Relaxed point defects in Cd2Si2As3P (C2)

Each is one defect in a periodic cell, named by the atoms that it adds and removes. Nearby atoms may have rearranged, and its site needn't be the most stable one. Unless it was free, the lattice is the bulk crystal's, which may come from another functional.

One interstitial Ga atom (As18Cd12GaP6Si12, charge +3), relaxed in r2SCAN:
49
Lattice="-3.3871 8.8229 -5.1611 3.3871 8.8229 5.1611 5.4693 0 -10.3205" pbc="T T T"
As 3.343 4.557 -11.791
As 3.189 10.316 -11.773
Cd 1.172 8.825 -11.001
Ga 3.36 3.01 -9.794
Cd 3.691 6.119 -9.574
Cd 3.641 11.759 -9.621
As 1.596 7.43 -8.821
Si 5.873 14.809 -8.388
Si 6.048 3.011 -8.29
Si 5.955 8.947 -8.339
P 4.074 4.091 -7.757
P 4.079 10.054 -7.748
P 4.09 15.918 -7.665
Si 2.217 14.78 -7.165
Si 2.214 8.928 -7.117
Si 2.217 2.977 -6.973
As 6.58 7.386 -6.69
As 0.399 10.358 -6.631
Cd 4.372 11.8 -5.972
Cd -1.454 8.645 -5.872
Cd 4.573 5.948 -5.826
As 2.678 7.663 -5.199
As 2.664 13.568 -5.177
As 2.714 1.728 -5.084
Cd 0.852 5.874 -4.502
Cd 7.029 8.623 -4.464
Cd 0.861 11.753 -4.469
As 5.012 4.441 -3.713
As -1.13 7.377 -3.611
As 5.072 10.264 -3.558
Si 3.112 8.866 -3.25
Si 3.21 3.023 -3.201
Si 3.211 14.772 -3.22
P 1.423 4.236 -2.622
P 1.345 10.08 -2.603
P 1.354 15.908 -2.617
Si -0.368 3.057 -2.055
Si -0.465 8.917 -1.943
Si -0.459 14.765 -1.947
As 3.854 7.449 -1.528
As 3.816 13.278 -1.505
Cd 1.882 5.88 -0.715
Cd 1.838 11.743 -0.712
As 0.005 1.828 -0.008
As 0.118 7.729 0.005
As 0.004 13.532 0.006
Cd 4.228 8.788 0.708
As 2.284 4.487 1.492
As 2.281 10.37 1.483

One interstitial Ga atom (As18Cd12GaP6Si12, charge -1), loosely relaxed in r2SCAN:
49
Lattice="-3.3871 8.8229 -5.1611 3.3871 8.8229 5.1611 5.4693 0 -10.3205" pbc="T T T"
As 3.247 4.54 -11.797
As 3.214 10.332 -11.804
Cd 1.584 8.535 -10.878
As 5.436 1.739 -10.364
As 5.369 13.501 -10.264
Cd 4.237 5.885 -9.813
Cd 3.549 11.733 -9.584
Ga 0.053 8.092 -8.763
As 2.348 7.217 -8.581
Si 5.849 2.938 -8.374
Si 5.921 14.793 -8.372
Si 5.981 8.993 -8.31
P 4.08 4.201 -7.856
P 4.107 15.941 -7.694
P 4.282 10.302 -7.619
Si 2.192 3.186 -7.152
Si 2.566 8.975 -7.17
Si 2.224 14.792 -7.173
As 0.439 10.133 -6.9
As 6.309 7.431 -6.559
Cd 4.33 5.854 -5.894
Cd -1.683 8.671 -5.918
Cd 4.607 11.985 -5.701
As 2.798 1.814 -5.352
As 2.503 13.523 -5.208
As 2.649 7.77 -5.146
Cd 0.745 11.616 -4.651
Cd 0.851 5.875 -4.523
Cd 6.941 8.829 -4.405
As 4.947 4.471 -3.727
As -1.117 7.418 -3.669
As 4.988 10.424 -3.637
Si 3.153 2.982 -3.344
Si 3.184 8.97 -3.216
Si 2.671 14.735 -3.159
P 1.377 4.183 -2.612
P 1.343 10.141 -2.64
P 0.851 15.843 -2.565
Si -0.469 3.046 -1.975
Si -0.422 8.936 -1.973
Si -0.841 14.712 -1.827
As 3.704 13.36 -1.551
As 3.86 7.458 -1.527
Cd 2.037 5.768 -0.692
Cd 1.801 11.774 -0.706
As 0.378 7.831 -0.054
Cd 4.316 8.873 0.651
As 2.322 10.385 1.485
As 2.168 4.377 1.551

One interstitial Ga atom (As18Cd12GaP6Si12, atomic moments summing to 0.4 μB), loosely relaxed in r2SCAN:
49
Lattice="-3.3871 8.8229 -5.1611 3.3871 8.8229 5.1611 5.4693 0 -10.3205" pbc="T T T"
As 3.177 4.478 -11.822
As 3.193 10.313 -11.827
Cd 1.207 8.772 -11.011
Cd 4.003 6.035 -9.714
Cd 3.645 11.814 -9.726
As 1.677 7.338 -8.853
Si 5.989 8.918 -8.387
Si 5.947 14.856 -8.375
Si 5.95 3.024 -8.343
P 4.046 9.966 -7.942
P 4.1 15.992 -7.798
P 4.14 4.193 -7.729
Si 2.237 8.871 -7.162
Si 2.285 14.819 -7.202
Si 2.27 3.02 -7.112
As 6.56 7.417 -6.672
As 0.452 10.328 -6.692
As 0.445 4.465 -6.615
Cd 4.383 11.622 -6.115
Cd 4.568 5.91 -5.852
Cd -1.557 8.825 -5.85
As 2.745 1.737 -5.164
As 2.688 7.654 -5.194
As 2.572 13.594 -5.187
Cd 6.975 8.863 -4.512
Cd 0.841 11.705 -4.496
Cd 0.896 5.858 -4.425
Ga 5.199 13.265 -4.162
As 5.031 4.463 -3.711
As -1.074 7.423 -3.675
As 4.946 10.366 -3.721
As -1.098 13.274 -3.628
Si 3.23 2.994 -3.234
Si 3.18 8.872 -3.239
Si 3.168 14.787 -3.186
P 1.406 4.147 -2.588
P 1.387 10.085 -2.615
P 1.338 15.975 -2.563
Si -0.429 8.932 -1.998
Si -0.434 3.031 -1.949
Si -0.472 14.813 -1.949
As 3.884 7.413 -1.53
Cd 2.015 5.769 -0.714
Cd 1.834 11.742 -0.697
As 0.288 7.749 -0.092
As 0.015 1.793 0.012
As 0.043 13.584 0.002
Cd 4.257 8.803 0.693
As 2.301 10.377 1.507

One interstitial Ga atom (As18Cd12GaP6Si12, charge +2, atomic moments summing to 0.6 μB), relaxed in r2SCAN:
49
Lattice="-3.3871 8.8229 -5.1611 3.3871 8.8229 5.1611 5.4693 0 -10.3205" pbc="T T T"
As 3.235 4.523 -11.858
As 3.189 10.318 -11.754
Cd 1.169 8.809 -11.004
Ga 3.395 2.996 -9.78
Cd 3.664 6.031 -9.608
Cd 3.648 11.776 -9.612
As 1.606 7.414 -8.821
Si 5.95 8.92 -8.356
Si 5.903 14.852 -8.417
Si 6.046 3.015 -8.278
P 4.085 10.036 -7.765
P 4.11 4.13 -7.705
P 4.082 15.944 -7.708
Si 2.241 8.908 -7.115
Si 2.233 14.783 -7.144
Si 2.213 2.989 -7.02
As 0.43 4.466 -6.655
As 6.593 7.41 -6.672
As 0.452 10.374 -6.652
Cd 4.382 11.788 -5.985
Cd -1.42 8.704 -5.896
Cd 4.601 5.95 -5.813
As 2.695 7.653 -5.175
As 2.681 13.565 -5.168
As 2.714 1.738 -5.115
Cd 0.85 5.883 -4.487
Cd 6.994 8.731 -4.454
Cd 0.888 11.741 -4.452
As 5.017 4.455 -3.695
As -1.118 7.427 -3.644
As 4.945 10.314 -3.613
As -1.082 13.296 -3.647
Si 3.207 3.028 -3.215
Si 3.113 8.823 -3.183
Si 3.207 14.775 -3.213
P 1.397 4.217 -2.621
P 1.344 10.059 -2.584
P 1.364 15.93 -2.609
Si -0.411 3.051 -2.041
Si -0.472 8.914 -1.939
Si -0.453 14.786 -1.945
As 3.821 7.378 -1.484
Cd 1.851 5.828 -0.69
Cd 1.838 11.745 -0.712
As 0.088 1.804 -0.007
As 0.08 7.686 -0.001
As 0.012 13.551 -0.001
Cd 4.237 8.794 0.696
As 2.274 10.355 1.479

One interstitial Ga atom (As36Cd24GaP12Si24, charge +1), relaxed in r2SCAN:
97
Lattice="-12.2435 5.882 -0.0018 0.6524 -8.8229 10.3214 6.7742 5.882 10.3222" pbc="T T T"
As -3.891 1.521 1.45
As -9.986 4.474 1.483
Si -3.201 2.992 3.229
Si -9.334 5.948 3.207
As 1.113 1.515 3.66
As -5.031 4.457 3.697
Cd -7.035 2.907 4.445
Cd -0.875 -0.021 4.456
As -2.748 1.711 5.172
As -8.857 4.702 5.154
Cd -10.722 2.931 5.845
Cd 1.534 2.952 5.824
Cd -4.633 -0.023 5.863
Cd -4.592 5.878 5.882
As -6.61 1.524 6.646
As -0.488 4.431 6.631
As -6.579 7.417 6.642
As -0.458 -1.419 6.662
Si -2.273 -2.859 7.121
Si -8.406 0.065 7.096
Si -2.276 2.981 7.102
Si -8.376 5.962 7.094
P -4.111 -1.705 7.739
P -10.249 1.225 7.719
P 2.042 1.272 7.695
P -4.096 4.16 7.725
Si -5.958 -2.863 8.331
Si 0.207 0.117 8.321
Si 0.15 5.899 8.346
Si 0.172 -5.828 8.387
Si -5.93 3.008 8.354
Si -5.932 8.893 8.364
As -7.755 -1.421 8.81
As -1.611 1.517 8.825
As -7.709 4.481 8.815
As 4.51 4.463 8.816
As -1.623 7.383 8.795
As -1.636 -4.356 8.864
Cd -9.745 -2.958 9.599
Cd 2.592 -2.996 9.565
Cd -3.615 -0.003 9.596
Cd 2.516 2.928 9.601
Cd -3.632 5.866 9.593
As 0.649 -7.069 10.332
As -5.592 -4.118 10.303
As 0.877 -1.048 10.252
As -5.469 1.754 10.305
As 0.65 4.681 10.308
As -5.466 7.649 10.315
Cd -0.856 -2.746 11.011
Cd -7.345 0.002 10.988
Cd -1.221 2.936 11.01
Cd -7.328 5.884 11.02
Cd 4.903 5.878 11.012
Cd -1.293 8.746 11.021
Ga -2.983 -4.363 11.344
As 2.922 -4.346 11.804
As -3.17 -1.422 11.795
As 2.948 1.562 11.825
As -3.21 4.467 11.795
Si 1.145 -5.811 12.275
Si -5.053 -2.841 12.291
Si 1.158 0.119 12.279
Si -4.996 3.007 12.256
Si 1.103 5.927 12.262
Si -5.005 8.9 12.266
P -0.664 -4.638 12.939
P -6.877 -1.668 12.89
P -0.713 1.23 12.871
P -6.823 4.183 12.884
P 5.411 4.196 12.894
P -0.725 7.097 12.893
Si 3.591 -2.862 13.513
Si -2.539 0.07 13.522
Si 3.585 3.036 13.541
Si -2.565 5.942 13.518
As 1.781 -1.416 13.954
As -4.338 1.522 13.971
As 1.76 4.456 13.986
As -4.354 7.406 13.977
Cd -0.255 2.936 14.748
Cd -0.211 -2.914 14.803
Cd -6.325 -0.007 14.766
Cd 5.896 -0.006 14.761
As 4.059 -4.136 15.445
As -2.091 -1.18 15.475
As 4.056 1.773 15.488
As -2.104 4.696 15.47
Cd 2.16 0.03 16.11
Cd -3.958 2.933 16.174
As 0.173 1.531 16.947
As 6.293 -1.403 16.97
Si 4.53 -2.904 17.396
Si -1.619 0.073 17.42
P 2.609 -1.812 17.881
P -3.451 1.238 18.046
Cd 2.984 -0.172 19.696
